Relaxed structures: Fd-3m NdPt2(100) on Fm-3m Cu(100)

1 cell of NdPt2(100) on 5 of Cu(100), with [01-1] along [01-3]; the film is strained by +3.1% and +3.1% in the plane and −4.0% along its normal. The learned potential PET-MAD placed the film on the substrate, for up to three pairs of terminations. DFT then relaxed up to 6 Å on each side of the interface, with the rest of the substrate held and the rest of the film rigid, and the same atoms of each slab alone.

The interface (35 Cu, 6 Nd and 12 Pt atoms), relaxed in r2SCAN+rVV10:
53
Lattice="2.5239 5.0479 0 -5.0479 2.5239 0 0 0 35.84" pbc="T T F"
Cu -2.524 2.523 6.601
Cu 0 2.523 6.601
Cu -2.524 5.047 6.601
Cu 0 5.047 6.601
Cu -2.524 7.57 6.601
Cu -1.263 1.261 8.319
Cu -3.787 3.784 8.319
Cu -1.263 3.784 8.319
Cu 1.261 3.784 8.319
Cu -1.263 6.308 8.319
Cu 0.001 0.001 10.097
Cu -2.523 2.525 10.097
Cu 0.001 2.525 10.097
Cu -2.523 5.049 10.097
Cu 0.001 5.049 10.097
Cu -1.262 1.262 11.851
Cu -3.786 3.786 11.851
Cu -1.262 3.786 11.851
Cu 1.262 3.786 11.851
Cu -1.262 6.31 11.851
Cu -2.524 2.516 13.63
Cu -0.001 2.529 13.628
Cu -2.522 5.041 13.629
Cu 2.524 5.047 13.639
Cu 0 5.054 13.63
Cu -1.271 1.293 15.421
Cu -3.785 3.788 15.383
Cu -1.262 3.784 15.424
Cu 1.261 3.781 15.383
Cu -1.252 6.276 15.42
Cu -2.524 7.569 17.054
Cu -2.572 2.498 17.232
Cu -0.017 2.598 17.183
Cu -2.506 4.969 17.181
Cu 0.048 5.069 17.231
Pt -4.22 3.727 19.092
Pt 1.695 3.836 19.091
Nd -1.261 3.786 19.728
Pt -1.187 0.721 20.907
Pt -1.34 6.838 20.907
Nd -3.788 5.04 21.773
Pt -1.941 2.545 22.713
Pt -0.585 5.019 22.718
Nd -2.527 7.562 23.616
Pt 0 3.149 24.571
Pt -2.519 4.407 24.577
Nd 0 6.307 25.499
Pt 0.636 1.272 26.49
Pt 1.878 3.759 26.496
Nd -1.268 3.782 27.374
Pt 1.184 5.712 28.283
Pt -1.19 6.894 28.279
Nd 1.26 2.528 29.172

The strained slab of Fd-3m NdPt2(100) alone (6 Nd and 12 Pt atoms), relaxed in r2SCAN+rVV10:
18
Lattice="2.5239 5.0479 0 -5.0479 2.5239 0 0 0 24" pbc="T T F"
Pt -4.373 3.858 7.063
Pt -3.195 6.215 7.059
Nd -1.259 3.78 7.604
Pt 1.276 5.658 8.763
Pt -1.273 6.932 8.76
Nd -3.785 5.035 9.634
Pt -1.896 2.504 10.569
Pt -0.626 5.044 10.573
Nd -2.524 7.558 11.508
Pt 0.001 3.141 12.431
Pt -2.518 4.399 12.438
Nd 0.001 6.299 13.36
Pt -4.41 3.788 14.351
Pt -3.168 6.275 14.357
Nd -1.267 3.775 15.234
Pt 1.185 5.705 16.144
Pt -1.188 6.886 16.14
Nd -3.786 5.044 17.033

The interface (35 Cu, 6 Nd and 12 Pt atoms), relaxed in r2SCAN+rVV10:
53
Lattice="2.5239 5.0479 0 -5.0479 2.5239 0 0 0 35.84" pbc="T T F"
Cu -2.524 2.523 6.509
Cu 0 2.523 6.509
Cu -2.524 5.047 6.509
Cu 0 5.047 6.509
Cu -2.524 7.57 6.509
Cu -1.263 1.261 8.227
Cu -3.787 3.784 8.227
Cu -1.263 3.784 8.227
Cu 1.261 3.784 8.227
Cu -1.263 6.308 8.227
Cu 0.001 0.001 10.004
Cu -2.523 2.525 10.004
Cu 0.001 2.525 10.004
Cu -2.523 5.049 10.004
Cu 0.001 5.049 10.004
Cu -1.262 1.262 11.758
Cu -3.786 3.786 11.758
Cu -1.262 3.786 11.758
Cu 1.262 3.786 11.758
Cu -1.262 6.31 11.758
Cu -2.524 2.523 13.54
Cu 0.008 2.521 13.531
Cu -2.515 5.038 13.548
Cu 0.009 5.051 13.546
Cu -2.526 7.561 13.539
Cu -1.236 1.277 15.329
Cu -3.805 3.768 15.314
Cu -1.249 3.756 15.308
Cu 1.271 3.769 15.312
Cu -1.246 6.319 15.327
Cu -2.503 5.011 16.975
Cu 0.047 5.03 17.026
Cu -2.485 2.468 17.128
Cu 2.492 5.043 17.11
Cu -0.035 2.603 17.186
Pt -3.708 3.83 18.864
Nd -1.391 5.876 19.429
Pt -0.798 0.841 20.378
Pt 0.447 3.327 20.354
Nd -2.471 3.243 21.328
Pt -0.178 5.233 22.207
Pt -2.726 6.5 22.237
Nd -0.062 2.017 23.12
Pt -3.308 2.062 24.064
Pt -2.046 4.586 24.064
Nd 1.171 4.553 25.046
Pt -1.451 2.708 25.974
Pt -3.952 3.959 26
Nd -1.289 5.786 26.862
Pt -0.888 0.808 27.823
Pt 0.396 3.399 27.828
Nd -2.695 3.332 28.93
Pt -2.391 6.32 29.274

The strained slab of Fd-3m NdPt2(100) alone (6 Nd and 12 Pt atoms), relaxed in r2SCAN+rVV10:
18
Lattice="2.5239 5.0479 0 -5.0479 2.5239 0 0 0 24" pbc="T T F"
Pt -3.565 3.754 6.878
Nd -1.342 5.801 7.324
Pt -0.763 0.838 8.304
Pt 0.452 3.263 8.306
Nd -2.449 3.199 9.28
Pt -0.079 5.168 10.141
Pt -2.607 6.433 10.078
Nd -0.011 1.978 11.09
Pt -3.243 2.019 11.99
Pt -1.981 4.542 11.99
Nd 1.236 4.509 12.972
Pt -1.386 2.664 13.899
Pt -3.888 3.916 13.925
Nd -1.224 5.742 14.788
Pt -0.824 0.765 15.748
Pt 0.46 3.355 15.753
Nd -2.631 3.288 16.856
Pt -2.326 6.276 17.2

The interface (35 Cu, 6 Nd and 12 Pt atoms), relaxed in r2SCAN+rVV10:
53
Lattice="2.5239 5.0479 0 -5.0479 2.5239 0 0 0 35.84" pbc="T T F"
Cu -2.524 2.523 6.803
Cu 0 2.523 6.803
Cu -2.524 5.047 6.803
Cu 0 5.047 6.803
Cu -2.524 7.57 6.803
Cu -1.263 1.261 8.521
Cu -3.787 3.784 8.521
Cu -1.263 3.784 8.521
Cu 1.261 3.784 8.521
Cu -1.263 6.308 8.521
Cu 0.001 0.001 10.299
Cu -2.523 2.525 10.299
Cu 0.001 2.525 10.299
Cu -2.523 5.049 10.299
Cu 0.001 5.049 10.299
Cu -1.262 1.262 12.053
Cu -3.786 3.786 12.053
Cu -1.262 3.786 12.053
Cu 1.262 3.786 12.053
Cu -1.262 6.31 12.053
Cu -5.037 2.526 13.821
Cu 0.005 2.518 13.84
Cu -2.5 2.551 13.835
Cu -0.006 5.045 13.818
Cu -2.546 5.046 13.853
Cu -1.233 6.342 15.513
Cu -1.216 1.216 15.583
Cu -1.252 3.788 15.643
Cu 1.202 3.827 15.616
Cu -3.796 3.785 15.707
Cu -2.445 5.247 17.188
Cu -2.493 2.303 17.261
Cu -0.048 2.572 17.461
Cu 2.439 5.065 17.543
Cu -0.061 5.026 17.645
Nd -3.133 3.856 19.277
Pt -1.16 1.288 19.595
Pt 0.169 3.815 19.861
Nd -1.623 6.251 20.719
Pt -1.752 3.057 21.709
Pt 0.678 1.831 21.768
Nd 0.837 4.966 22.585
Pt -2.367 4.993 23.524
Pt -3.641 2.435 23.555
Nd -0.501 2.454 24.496
Pt 2.043 4.336 25.42
Pt -0.509 5.615 25.418
Nd -3.025 3.719 26.392
Pt 0.138 3.726 27.246
Pt -1.13 1.182 27.25
Nd -1.761 6.246 28.65
Pt 0.849 1.781 28.989
Pt -1.854 3.132 28.983

The strained slab of Fd-3m NdPt2(100) alone (6 Nd and 12 Pt atoms), relaxed in r2SCAN+rVV10:
18
Lattice="2.5239 5.0479 0 -5.0479 2.5239 0 0 0 24" pbc="T T F"
Nd -2.644 3.538 7.161
Pt -1.173 1.144 8.004
Pt 0.15 3.849 8.011
Nd -1.762 6.257 8.968
Pt 0.87 1.807 9.684
Pt -1.691 3.071 9.876
Nd 0.766 5.007 10.772
Pt -3.647 2.481 11.682
Pt -2.38 4.997 11.685
Nd -0.472 2.469 12.628
Pt -0.48 5.63 13.549
Pt 2.072 4.351 13.551
Nd -2.996 3.734 14.524
Pt -1.101 1.197 15.382
Pt 0.167 3.741 15.378
Nd -1.732 6.261 16.782
Pt 0.878 1.796 17.121
Pt -1.825 3.147 17.115
